Relaxed structures from a DFT study of interstitial Si inside the layer in free-standing monolayer 2H-MoS2

They can include metastable forms and reference structures, such as a clean host or a free molecule. Learned potentials proposed many of the starting structures, and made any amorphous part.

A slab (Mo36S72Si, net moment 2 μB), relaxed in HSE06:
109
Lattice="18.902 0 0 -9.451 16.3696 0 0 0 19" pbc="T T F"
S 0 2.178 7.738
S -7.564 15.28 7.739
S 7.565 15.28 7.739
S 3.186 1.839 7.984
S 6.323 1.823 8.001
S 9.451 1.819 8.013
S 12.58 1.823 8.001
S 15.717 1.839 7.984
S 7.881 4.55 8.013
S 11.021 4.55 8.013
S -1.604 4.609 7.985
S 1.605 4.609 7.985
S 4.741 4.563 8.001
S 14.162 4.563 8.001
S -3.154 7.293 8.008
S 0 7.297 8.003
S 3.154 7.293 8.008
S 6.301 7.275 8.013
S 9.451 7.269 8.013
S 12.601 7.275 8.013
S -4.712 9.991 8.008
S -1.571 10.006 8.011
S 1.571 10.006 8.011
S 4.712 9.991 8.008
S 7.869 9.982 8.001
S 11.033 9.982 8.001
S -6.262 12.675 7.985
S -3.132 12.721 8.003
S 0 12.727 8.011
S 3.132 12.721 8.003
S 6.262 12.675 7.986
S 9.451 12.691 7.984
S -4.657 15.455 7.985
S -1.558 15.454 8.008
S 1.558 15.454 8.008
S 4.658 15.455 7.986
Mo 0 0 8.333
Mo 3.202 -0.001 9.503
Mo 15.701 -0.001 9.503
Mo 4.741 2.737 9.539
Mo 14.161 2.737 9.539
Mo -1.6 2.773 9.503
Mo 1.601 2.773 9.503
Mo 0 5.476 9.539
Mo 9.451 10.895 9.539
Mo -7.85 13.597 9.503
Mo -4.708 13.631 9.539
Mo 4.709 13.631 9.539
Mo 7.85 13.597 9.503
Mo 6.325 -0.001 9.55
Mo 9.451 -0.001 9.562
Mo 12.577 -0.001 9.55
Mo 7.881 2.731 9.56
Mo 11.021 2.731 9.56
Mo -3.161 5.478 9.55
Mo 3.162 5.478 9.55
Mo 6.306 5.459 9.56
Mo 9.451 5.456 9.563
Mo 12.596 5.459 9.559
Mo -4.724 8.185 9.562
Mo -1.575 8.191 9.559
Mo 1.575 8.192 9.559
Mo 4.725 8.185 9.562
Mo 7.876 8.178 9.56
Mo 11.026 8.178 9.56
Mo -6.287 10.892 9.55
Mo -3.144 10.91 9.559
Mo 0 10.913 9.563
Mo 3.145 10.91 9.56
Mo 6.288 10.892 9.55
Mo -1.569 13.638 9.559
Mo 1.57 13.638 9.559
Si 0 0 10.656
S 3.15 1.818 11.043
S 15.752 1.819 11.043
S 9.451 12.732 11.044
S 6.303 1.822 11.1
S 9.451 1.82 11.11
S 12.6 1.822 11.1
S 4.729 4.547 11.1
S 7.877 4.548 11.11
S 11.025 4.548 11.11
S 14.173 4.547 11.1
S -1.588 4.563 11.077
S 1.588 4.563 11.077
S -3.15 7.281 11.109
S 0 7.276 11.104
S 3.151 7.281 11.109
S 6.302 7.274 11.11
S 9.451 7.274 11.11
S 12.6 7.274 11.11
S -4.72 10 11.109
S -1.573 10.004 11.111
S 1.574 10.004 11.111
S 4.721 10 11.109
S 7.878 10 11.1
S 11.025 10 11.1
S -6.293 12.713 11.077
S -3.149 12.731 11.104
S 0 12.73 11.111
S 3.15 12.731 11.104
S 6.294 12.713 11.077
S -4.705 15.463 11.077
S -1.57 15.457 11.109
S 1.57 15.457 11.109
S 4.706 15.463 11.077
S 0 2.032 11.261
S -7.691 15.353 11.261
S 7.691 15.353 11.262

A slab (Mo36S72Si, charge +2, net moment 2 μB), relaxed in HSE06:
109
Lattice="18.902 0 0 -9.451 16.3696 0 0 0 19" pbc="T T F"
S 0.01 2.251 7.724
S -7.496 15.252 7.724
S 3.199 1.846 7.969
S 6.334 1.828 8.021
S 9.452 1.82 8.049
S 12.569 1.821 8.041
S 15.695 1.834 8.001
S -1.621 4.628 8.001
S 1.615 4.64 7.995
S 4.751 4.57 8.02
S 7.884 4.551 8.047
S 14.148 4.565 8.031
S -3.161 7.294 8.041
S -0.001 7.308 8.031
S 3.159 7.297 8.043
S 6.303 7.275 8.049
S 12.596 7.271 8.048
S -4.713 9.984 8.041
S -1.571 10.005 8.05
S 7.863 9.974 8.04
S 11.028 9.969 8.031
S -6.252 12.651 8.001
S -3.122 12.713 8.031
S 6.254 12.67 8.036
S 9.437 12.675 8.001
S 7.629 15.318 7.953
S -4.624 15.447 7.995
S -1.551 15.455 8.043
S 4.649 15.45 8.037
S 11.016 4.549 8.05
S 9.448 7.265 8.05
S 1.574 10.008 8.055
S 4.712 9.99 8.053
S 0.004 12.727 8.055
S 3.132 12.72 8.055
S 1.558 15.454 8.053
Mo 0.103 0.058 8.183
Mo 4.743 2.738 9.55
Mo -1.596 2.768 9.498
Mo 1.587 2.78 9.484
Mo -7.85 13.602 9.498
Mo -6.247 16.353 9.484
Mo 6.323 0.008 9.576
Mo 9.449 0.003 9.604
Mo 12.574 0.003 9.599
Mo 15.684 0.01 9.563
Mo 7.88 2.732 9.594
Mo 11.017 2.733 9.601
Mo 14.156 2.741 9.571
Mo -0.001 5.477 9.556
Mo 3.169 5.469 9.575
Mo 6.306 5.457 9.594
Mo 9.449 5.455 9.602
Mo 12.591 5.459 9.597
Mo 15.73 5.473 9.579
Mo -1.578 8.187 9.595
Mo 1.574 8.187 9.597
Mo 4.728 8.18 9.603
Mo 7.875 8.173 9.601
Mo 11.024 8.174 9.597
Mo 14.171 8.181 9.599
Mo -3.149 10.908 9.595
Mo -0.001 10.911 9.607
Mo 3.146 10.907 9.609
Mo 6.291 10.887 9.598
Mo 9.452 10.888 9.571
Mo 12.606 10.885 9.579
Mo -4.707 13.629 9.556
Mo -1.573 13.638 9.597
Mo 1.568 13.639 9.609
Mo 4.709 13.631 9.594
Mo 7.851 13.578 9.563
Si 0.008 0.004 10.563
S 3.133 1.808 11.034
S 6.292 1.827 11.128
S 12.597 1.831 11.143
S 15.758 1.837 11.078
S -1.585 4.546 11.087
S 1.584 4.546 11.086
S 4.729 4.534 11.128
S 7.874 4.546 11.149
S 14.169 4.547 11.137
S -3.155 7.274 11.144
S -0.003 7.266 11.136
S 3.151 7.269 11.145
S -4.728 9.999 11.144
S 7.885 9.993 11.143
S 11.022 9.996 11.137
S -6.305 12.722 11.087
S -3.159 12.733 11.136
S 6.292 12.703 11.133
S 9.471 12.728 11.078
S -4.72 15.466 11.086
S -1.58 15.462 11.145
S 4.696 15.467 11.133
S 9.445 1.824 11.153
S 0.004 2.019 11.242
S 11.021 4.549 11.153
S 6.302 7.267 11.153
S 9.451 7.27 11.153
S 12.597 7.272 11.151
S -1.58 10 11.151
S 1.571 9.997 11.157
S 4.722 9.991 11.157
S -0.007 12.73 11.157
S 3.145 12.728 11.156
S -7.7 15.362 11.243
S 1.563 15.462 11.158
S 7.72 15.37 11.276

A slab (Mo36S72Si, charge -1, net moment 1 μB), relaxed in r2SCAN+rVV10:
109
Lattice="19.0338 0 0 -9.5169 16.4837 0 0 0 19" pbc="T T F"
S -0.01 2.2 7.714
S -7.613 15.373 7.713
S 7.671 15.417 7.737
S 3.174 1.832 7.994
S 6.35 1.829 7.99
S 9.513 1.83 8
S 12.671 1.834 7.99
S 15.835 1.85 7.974
S -1.618 4.646 7.977
S 4.76 4.583 7.99
S 7.929 4.577 8.001
S 11.097 4.58 8.002
S 14.264 4.594 7.994
S 1.603 4.656 7.96
S -3.175 7.346 7.997
S 3.175 7.347 7.994
S 6.342 7.323 8
S 9.515 7.319 8.002
S 12.689 7.325 8.004
S -0.001 7.355 7.991
S -4.741 10.059 7.997
S -1.578 10.077 7.999
S 1.585 10.079 7.996
S 4.748 10.065 7.993
S 7.925 10.056 7.99
S 11.111 10.056 7.994
S -6.3 12.758 7.976
S -3.146 12.804 7.991
S 0.006 12.816 7.996
S 3.16 12.813 7.989
S 6.315 12.773 7.968
S 9.52 12.788 7.974
S -4.681 15.542 7.96
S -1.566 15.558 7.994
S 1.575 15.562 7.993
S 4.704 15.565 7.969
Mo 0.044 0.023 8.299
Mo 15.818 0.001 9.501
Mo 4.756 2.745 9.537
Mo -1.608 2.795 9.502
Mo 1.567 2.83 9.497
Mo 14.263 2.753 9.537
Mo -3.181 5.523 9.55
Mo 0.002 5.525 9.535
Mo 3.173 5.518 9.543
Mo -6.324 10.966 9.549
Mo 6.332 10.976 9.544
Mo 9.517 10.975 9.537
Mo -7.897 13.693 9.501
Mo -4.73 13.722 9.535
Mo 4.75 13.731 9.531
Mo 7.908 13.697 9.5
Mo -6.282 16.424 9.496
Mo -3.15 16.471 9.543
Mo 3.155 16.479 9.544
Mo 7.927 2.743 9.553
Mo 11.096 2.747 9.554
Mo 6.34 5.492 9.553
Mo 9.513 5.492 9.558
Mo 12.684 5.496 9.557
Mo -4.756 8.242 9.561
Mo 4.757 8.245 9.555
Mo 7.927 8.235 9.554
Mo 11.102 8.236 9.557
Mo -1.585 8.253 9.557
Mo 1.586 8.255 9.554
Mo -3.161 10.983 9.557
Mo 0.005 10.991 9.557
Mo 3.169 10.988 9.552
Mo -1.574 13.729 9.554
Mo 1.585 13.733 9.552
Mo 0.003 16.48 9.555
Si 0.051 0.026 10.601
S 3.142 1.813 11.035
S 6.333 1.826 11.101
S 9.512 1.83 11.111
S 12.688 1.831 11.102
S 15.867 1.831 11.054
S -1.598 4.601 11.082
S 1.593 4.608 11.088
S 4.749 4.57 11.1
S 7.923 4.574 11.11
S 11.099 4.576 11.113
S 14.274 4.577 11.104
S -3.17 7.336 11.117
S 0.002 7.335 11.109
S 3.172 7.335 11.109
S 6.341 7.322 11.111
S 9.513 7.323 11.113
S 12.687 7.324 11.115
S -4.748 10.069 11.117
S -1.579 10.077 11.116
S 1.589 10.079 11.114
S 4.756 10.074 11.11
S 7.93 10.072 11.101
S 11.102 10.073 11.104
S -6.33 12.798 11.082
S -3.162 12.816 11.109
S 0.007 12.819 11.114
S 3.178 12.823 11.103
S 6.344 12.809 11.08
S 9.52 12.825 11.053
S -4.728 15.558 11.088
S -1.577 15.562 11.11
S 1.586 15.564 11.11
S 4.749 15.572 11.08
S 7.794 15.488 11.244
S -0.007 2.046 11.286
S -7.746 15.453 11.287

A slab (Mo36S72Si, charge -1, net moment 1 μB), relaxed in HSE06:
109
Lattice="18.902 0 0 -9.451 16.3696 0 0 0 19" pbc="T T F"
S -0.015 2.199 7.717
S -7.551 15.255 7.715
S 7.623 15.314 7.748
S 3.149 1.818 7.995
S 6.304 1.816 7.99
S 9.446 1.817 8
S 12.583 1.823 7.993
S 15.724 1.84 7.981
S 7.872 4.545 8.002
S 11.019 4.548 8.004
S -1.609 4.614 7.983
S 1.588 4.626 7.962
S 4.725 4.551 7.99
S 14.164 4.563 7.997
S -3.154 7.296 8
S -0.002 7.306 7.992
S 3.152 7.297 7.994
S 6.297 7.272 8
S 9.448 7.268 8.004
S 12.6 7.274 8.007
S -4.709 9.989 8
S -1.568 10.007 8.001
S 1.575 10.011 7.997
S 4.717 9.998 7.994
S 7.871 9.986 7.993
S 11.034 9.984 7.997
S -6.258 12.668 7.982
S -3.124 12.714 7.992
S 0.007 12.727 7.997
S 3.141 12.726 7.991
S 6.275 12.69 7.974
S 9.456 12.698 7.981
S -4.651 15.432 7.962
S -1.555 15.45 7.994
S 1.566 15.455 7.994
S 4.677 15.46 7.975
Mo 0.061 0.033 8.328
Mo 15.711 0.005 9.499
Mo 4.721 2.725 9.528
Mo 7.871 2.724 9.545
Mo 11.017 2.728 9.548
Mo 14.162 2.736 9.533
Mo -1.6 2.778 9.501
Mo 1.549 2.811 9.488
Mo -3.162 5.486 9.545
Mo 0 5.491 9.53
Mo 3.15 5.48 9.535
Mo 6.295 5.454 9.545
Mo 1.575 8.199 9.546
Mo 4.724 8.189 9.547
Mo 7.872 8.177 9.547
Mo -6.281 10.888 9.545
Mo 3.148 10.914 9.545
Mo 6.29 10.9 9.538
Mo 9.451 10.897 9.533
Mo -7.842 13.595 9.5
Mo -4.695 13.623 9.53
Mo -1.562 13.634 9.546
Mo 1.575 13.639 9.545
Mo 4.718 13.636 9.526
Mo 7.858 13.604 9.499
Mo -6.242 16.305 9.487
Mo -3.129 16.357 9.535
Mo 0.003 16.366 9.547
Mo 3.134 16.366 9.538
Mo 9.445 5.453 9.551
Mo 12.594 5.458 9.552
Mo -4.724 8.185 9.556
Mo -1.574 8.197 9.551
Mo 11.024 8.177 9.551
Mo -3.139 10.907 9.551
Mo 0.005 10.916 9.55
Si 0.059 0.031 10.617
S 3.115 1.798 11.016
S 15.754 1.822 11.042
S 9.455 12.733 11.041
S 6.287 1.813 11.084
S 9.444 1.817 11.095
S 12.598 1.819 11.088
S 4.714 4.537 11.084
S 7.866 4.541 11.094
S 11.019 4.544 11.098
S 14.172 4.547 11.092
S -1.588 4.574 11.07
S 1.58 4.577 11.071
S -3.149 7.287 11.103
S 0.002 7.287 11.095
S 3.15 7.285 11.093
S 6.296 7.27 11.095
S 9.445 7.271 11.098
S 12.598 7.273 11.101
S -4.715 9.999 11.103
S -1.567 10.008 11.102
S 1.579 10.01 11.099
S 4.723 10.004 11.094
S 7.874 10.001 11.088
S 11.024 10 11.092
S -6.283 12.706 11.07
S -3.138 12.727 11.095
S 0.008 12.732 11.099
S 3.157 12.735 11.089
S 6.3 12.721 11.067
S -4.696 15.449 11.071
S -1.567 15.455 11.093
S 1.575 15.457 11.094
S 4.716 15.465 11.067
S 7.733 15.378 11.237
S -0.009 2.051 11.283
S -7.676 15.335 11.285

A slab (Mo36S72Si, charge -2), relaxed in r2SCAN+rVV10:
109
Lattice="19.0338 0 0 -9.5169 16.4837 0 0 0 19" pbc="T T F"
S -0.001 2.174 7.714
S -7.636 15.395 7.715
S 7.642 15.4 7.718
S 3.177 1.833 7.995
S 6.352 1.828 7.997
S 9.517 1.829 8.005
S 12.681 1.829 7.997
S 15.854 1.835 7.995
S -1.608 4.647 7.967
S 1.607 4.647 7.966
S 4.76 4.586 7.997
S 7.931 4.578 8.007
S 11.102 4.578 8.007
S 14.273 4.586 7.998
S -3.173 7.345 7.998
S 3.173 7.345 7.997
S 6.343 7.326 8.005
S 9.517 7.324 8.008
S 12.691 7.326 8.006
S 0 7.351 7.993
S -4.742 10.062 7.998
S -1.58 10.076 7.999
S 1.581 10.077 7.999
S 4.743 10.063 7.997
S 7.925 10.066 7.998
S 11.109 10.066 7.998
S -6.297 12.767 7.967
S -3.151 12.807 7.993
S 0.001 12.813 7.999
S 3.152 12.808 7.993
S 6.298 12.769 7.967
S 9.517 12.81 7.994
S -4.689 15.551 7.966
S -1.569 15.558 7.997
S 1.57 15.558 7.997
S 4.692 15.552 7.967
Mo 0.005 0.004 8.292
Mo 4.758 2.746 9.543
Mo 14.274 2.747 9.544
Mo -1.581 2.817 9.505
Mo 1.578 2.818 9.504
Mo -3.171 5.521 9.55
Mo 0 5.519 9.537
Mo 3.17 5.521 9.549
Mo -6.321 10.976 9.55
Mo 6.322 10.977 9.549
Mo 9.517 10.986 9.544
Mo -7.868 13.705 9.504
Mo -4.737 13.723 9.537
Mo 4.738 13.724 9.537
Mo 7.87 13.706 9.505
Mo -6.287 16.44 9.503
Mo 6.289 16.444 9.505
Mo -3.15 16.468 9.548
Mo 3.152 16.469 9.549
Mo 7.931 2.744 9.558
Mo 11.102 2.744 9.559
Mo 6.342 5.495 9.558
Mo 9.517 5.493 9.562
Mo 12.691 5.495 9.559
Mo -4.754 8.244 9.56
Mo 4.755 8.244 9.56
Mo 7.928 8.241 9.559
Mo 11.106 8.241 9.559
Mo -1.584 8.254 9.557
Mo 1.585 8.254 9.557
Mo -3.161 10.984 9.557
Mo 0.001 10.989 9.559
Mo 3.162 10.984 9.557
Mo -1.576 13.728 9.556
Mo 1.577 13.729 9.556
Mo 0.001 16.478 9.559
Si 0.002 0.001 10.571
S 3.148 1.817 11.048
S 6.336 1.825 11.104
S 9.516 1.829 11.115
S 12.697 1.825 11.105
S 15.884 1.818 11.051
S -1.594 4.604 11.092
S 1.594 4.604 11.092
S 4.749 4.573 11.105
S 7.927 4.576 11.114
S 11.106 4.576 11.114
S 14.284 4.574 11.106
S -3.168 7.335 11.115
S 0 7.332 11.109
S 3.169 7.335 11.115
S 6.343 7.325 11.115
S 9.517 7.328 11.114
S 12.691 7.326 11.116
S -4.748 10.071 11.115
S -1.582 10.075 11.118
S 1.583 10.076 11.118
S 4.75 10.072 11.115
S 7.93 10.081 11.105
S 11.105 10.081 11.106
S -6.327 12.801 11.092
S -3.167 12.817 11.108
S 0.001 12.816 11.117
S 3.168 12.818 11.109
S 6.328 12.802 11.092
S 9.517 12.844 11.051
S -4.733 15.561 11.091
S -1.58 15.559 11.114
S 1.581 15.56 11.115
S 4.735 15.562 11.092
S 0 2.025 11.286
S -7.763 15.469 11.285
S 7.766 15.472 11.284

A slab (Mo36S72Si, charge -2), relaxed in HSE06:
109
Lattice="18.902 0 0 -9.451 16.3696 0 0 0 19" pbc="T T F"
S 0.001 2.16 7.718
S -7.578 15.29 7.717
S 7.584 15.291 7.717
S 3.156 1.822 7.993
S 6.309 1.818 7.99
S 9.453 1.818 7.996
S 12.597 1.818 7.99
S 15.748 1.823 7.992
S 7.878 4.548 7.998
S 11.028 4.548 7.998
S -1.591 4.61 7.964
S 1.595 4.61 7.963
S 4.729 4.553 7.99
S 14.177 4.554 7.99
S -3.148 7.293 7.988
S 0.003 7.3 7.984
S 3.153 7.293 7.988
S 6.302 7.276 7.996
S 9.453 7.275 7.998
S 12.605 7.276 7.996
S -4.708 9.995 7.988
S -1.567 10.007 7.989
S 1.572 10.007 7.989
S 4.713 9.995 7.988
S 7.874 9.999 7.989
S 11.033 9.999 7.989
S -6.253 12.685 7.963
S -3.126 12.72 7.983
S 0.003 12.726 7.989
S 3.132 12.72 7.983
S 6.259 12.686 7.963
S 9.453 12.726 7.991
S -4.66 15.445 7.963
S 4.665 15.446 7.963
S -1.557 15.452 7.988
S 1.563 15.453 7.988
Mo 0.003 0.001 8.33
Mo 4.728 2.728 9.53
Mo 7.878 2.727 9.542
Mo 11.028 2.727 9.542
Mo 14.178 2.729 9.529
Mo -1.565 2.795 9.494
Mo 1.567 2.796 9.494
Mo -3.147 5.482 9.533
Mo 0.003 5.485 9.522
Mo 3.152 5.482 9.533
Mo 6.301 5.458 9.542
Mo 9.453 5.457 9.544
Mo 12.605 5.459 9.541
Mo -4.719 8.188 9.542
Mo -1.571 8.197 9.539
Mo 1.576 8.197 9.539
Mo 4.724 8.188 9.542
Mo 7.876 8.185 9.541
Mo 11.031 8.186 9.541
Mo -6.276 10.901 9.532
Mo -3.136 10.909 9.539
Mo 0.003 10.914 9.54
Mo 3.142 10.909 9.539
Mo 6.282 10.902 9.532
Mo 9.454 10.913 9.529
Mo -7.811 13.616 9.493
Mo -4.698 13.628 9.522
Mo -1.563 13.634 9.539
Mo 1.568 13.635 9.539
Mo 4.704 13.628 9.522
Mo 7.817 13.617 9.493
Mo -6.245 16.327 9.494
Mo 6.251 16.33 9.494
Mo -3.127 16.357 9.533
Mo 0.002 16.365 9.542
Mo 3.132 16.357 9.533
Si 0.001 0 10.593
S 3.129 1.806 11.029
S 15.775 1.807 11.03
S 9.454 12.758 11.029
S 6.296 1.814 11.081
S 9.453 1.817 11.089
S 12.61 1.815 11.081
S 4.72 4.544 11.081
S 7.875 4.546 11.088
S 11.031 4.546 11.088
S 14.186 4.545 11.081
S -1.579 4.574 11.068
S 1.584 4.574 11.068
S -3.144 7.285 11.089
S 0.003 7.285 11.085
S 3.149 7.285 11.089
S 6.301 7.277 11.089
S 9.453 7.279 11.088
S 12.605 7.277 11.088
S -4.713 10.003 11.088
S -1.568 10.007 11.091
S 1.574 10.007 11.091
S 4.718 10.003 11.088
S 7.877 10.012 11.081
S 11.03 10.012 11.081
S -6.278 12.714 11.067
S -3.14 12.728 11.084
S 0.003 12.728 11.091
S 3.146 12.728 11.084
S 6.284 12.714 11.067
S -4.697 15.453 11.068
S -1.566 15.453 11.089
S 1.571 15.453 11.089
S 4.702 15.453 11.067
S 0.001 2.03 11.282
S -7.691 15.355 11.281
S 7.695 15.355 11.283

A slab (Mo36S72Si), relaxed in r2SCAN+rVV10:
109
Lattice="19.0338 0 0 -9.5169 16.4837 0 0 0 19" pbc="T T F"
S 7.929 15.489 6.826
Si 7.935 15.359 8.781
S -0.029 1.842 9.017
S 3.163 1.833 9.017
S 6.343 1.833 9.009
S 9.525 1.833 9.01
S 12.704 1.832 9.018
S 15.896 1.842 9.017
S -1.584 4.572 9.041
S 1.582 4.583 9.024
S 4.758 4.58 9.016
S 7.934 4.579 9.016
S 11.109 4.58 9.016
S 14.285 4.582 9.024
S -3.168 7.326 9.023
S 0.001 7.327 9.023
S 3.174 7.326 9.021
S 6.348 7.324 9.023
S 9.519 7.324 9.023
S 12.693 7.326 9.021
S -4.759 10.074 9.015
S -1.583 10.073 9.015
S 1.592 10.074 9.016
S 4.764 10.069 9.024
S 7.933 10.065 9.033
S 11.102 10.07 9.023
S -6.356 12.824 9.014
S -3.173 12.822 9.007
S 0.007 12.822 9.008
S 3.19 12.824 9.016
S 6.355 12.801 9.018
S 9.51 12.801 9.017
S -7.986 15.588 9.039
S -4.773 15.571 9.006
S -1.583 15.571 9.005
S 1.606 15.571 9.008
S 4.817 15.588 9.04
Mo 3.159 0 10.571
Mo 6.341 0 10.56
Mo 9.525 0 10.561
Mo 12.706 0.001 10.572
Mo 15.915 0.072 10.6
Mo 18.983 0.071 10.6
Mo 1.576 2.75 10.578
Mo 4.756 2.747 10.568
Mo 7.933 2.744 10.566
Mo 11.111 2.747 10.569
Mo 14.291 2.75 10.579
Mo 17.45 2.735 10.604
Mo -3.172 5.501 10.585
Mo 0.005 5.501 10.585
Mo 3.174 5.494 10.576
Mo 6.346 5.49 10.574
Mo 9.521 5.49 10.574
Mo 12.693 5.494 10.576
Mo -4.755 8.245 10.576
Mo -1.583 8.246 10.577
Mo 1.588 8.245 10.576
Mo 4.76 8.237 10.579
Mo 7.933 8.234 10.583
Mo 11.107 8.238 10.578
Mo -6.343 10.989 10.572
Mo -3.171 10.993 10.567
Mo 0.004 10.993 10.568
Mo 3.177 10.989 10.573
Mo 6.345 10.979 10.59
Mo 9.521 10.979 10.589
Mo -4.762 13.741 10.561
Mo -1.583 13.739 10.56
Mo 1.596 13.741 10.563
Mo 4.784 13.729 10.574
Mo 7.934 13.684 10.604
Mo 11.083 13.728 10.572
S 3.172 1.828 12.124
S 6.345 1.827 12.119
S 9.521 1.827 12.12
S 12.695 1.828 12.125
S -1.583 4.59 12.144
S 1.592 4.583 12.136
S 4.76 4.573 12.129
S 7.933 4.571 12.127
S 11.106 4.574 12.129
S 14.274 4.583 12.136
S -3.17 7.335 12.136
S 0.003 7.335 12.136
S 3.173 7.325 12.133
S 6.345 7.317 12.135
S 9.523 7.318 12.134
S 12.694 7.325 12.132
S -4.754 10.08 12.127
S -1.584 10.083 12.125
S 1.587 10.08 12.128
S 4.753 10.066 12.137
S 7.933 10.062 12.143
S 11.114 10.066 12.135
S -6.346 12.829 12.118
S -3.172 12.828 12.116
S 0.005 12.828 12.117
S 3.179 12.829 12.12
S -7.952 15.576 12.128
S -4.764 15.569 12.118
S -1.584 15.57 12.114
S 1.596 15.569 12.12
S 4.785 15.577 12.129
S 7.932 15.562 12.124
S 0.017 1.842 12.173
S 15.85 1.842 12.174
S 6.319 12.805 12.155
S 9.549 12.805 12.154

A slab (Mo36S72Si), relaxed in HSE06:
109
Lattice="18.902 0 0 -9.451 16.3696 0 0 0 19" pbc="T T F"
S 7.892 15.361 6.825
Si 7.874 15.242 8.772
S -0.036 1.83 9.036
S 3.137 1.82 9.033
S 6.296 1.821 9.025
S 9.457 1.821 9.025
S 12.616 1.82 9.033
S 15.788 1.831 9.035
S 4.722 4.548 9.033
S 7.877 4.547 9.032
S 11.031 4.548 9.033
S 1.567 4.55 9.042
S 14.185 4.551 9.042
S -3.149 7.276 9.043
S -0.001 7.276 9.042
S 3.149 7.275 9.038
S 6.302 7.273 9.04
S 9.451 7.273 9.04
S 12.603 7.275 9.039
S -4.729 10.004 9.034
S -1.575 10.003 9.033
S 1.579 10.004 9.033
S 4.73 9.999 9.041
S 11.023 9.999 9.042
S -6.317 12.735 9.034
S -3.155 12.733 9.025
S 0.005 12.733 9.024
S 3.166 12.735 9.032
S 6.31 12.711 9.035
S 9.443 12.709 9.037
S -4.743 15.463 9.023
S -1.575 15.463 9.021
S 1.594 15.464 9.023
S -1.575 4.542 9.06
S 7.877 9.995 9.051
S -7.937 15.481 9.057
S 4.787 15.481 9.054
Mo 3.134 0.001 10.579
Mo 6.294 0 10.568
Mo 9.458 0 10.567
Mo 12.619 0.001 10.579
Mo 15.811 0.071 10.611
Mo 18.844 0.07 10.612
Mo 1.561 2.73 10.587
Mo 4.72 2.727 10.576
Mo 7.876 2.724 10.573
Mo 11.033 2.727 10.577
Mo 14.191 2.73 10.588
Mo 17.327 2.719 10.617
Mo -3.152 5.462 10.596
Mo 0.002 5.462 10.596
Mo 3.149 5.455 10.585
Mo 6.3 5.451 10.582
Mo 9.453 5.451 10.583
Mo 12.604 5.455 10.586
Mo -4.725 8.188 10.587
Mo -1.575 8.189 10.588
Mo 1.575 8.188 10.586
Mo 4.724 8.18 10.588
Mo 7.876 8.176 10.593
Mo 11.028 8.179 10.589
Mo -6.302 10.913 10.583
Mo -3.152 10.917 10.577
Mo 0.002 10.917 10.577
Mo 3.153 10.913 10.582
Mo 6.299 10.902 10.599
Mo 9.454 10.902 10.6
Mo -4.733 13.646 10.571
Mo -1.575 13.644 10.568
Mo 1.583 13.646 10.57
Mo 4.75 13.635 10.582
Mo 7.876 13.588 10.615
Mo 11.002 13.635 10.584
S 3.148 1.815 12.124
S 6.299 1.814 12.119
S 9.454 1.814 12.119
S 12.605 1.814 12.124
S 1.579 4.55 12.138
S 4.725 4.541 12.129
S 7.876 4.538 12.126
S 11.028 4.54 12.13
S 14.173 4.55 12.138
S -1.575 4.561 12.15
S -3.151 7.285 12.139
S 0.002 7.285 12.139
S 3.148 7.273 12.134
S 6.298 7.265 12.135
S 9.454 7.265 12.136
S 12.604 7.273 12.135
S -4.724 10.011 12.13
S -1.575 10.015 12.127
S 1.574 10.011 12.129
S 4.717 9.996 12.137
S 7.876 9.991 12.145
S 11.035 9.995 12.139
S -6.305 12.741 12.121
S -3.152 12.741 12.118
S 0.003 12.741 12.117
S 3.155 12.741 12.12
S -7.902 15.47 12.129
S -4.734 15.462 12.118
S -1.574 15.463 12.113
S 1.585 15.462 12.118
S 4.752 15.469 12.128
S 7.876 15.452 12.132
S 0.016 1.825 12.175
S 15.737 1.825 12.175
S 6.271 12.715 12.156
S 9.48 12.715 12.157
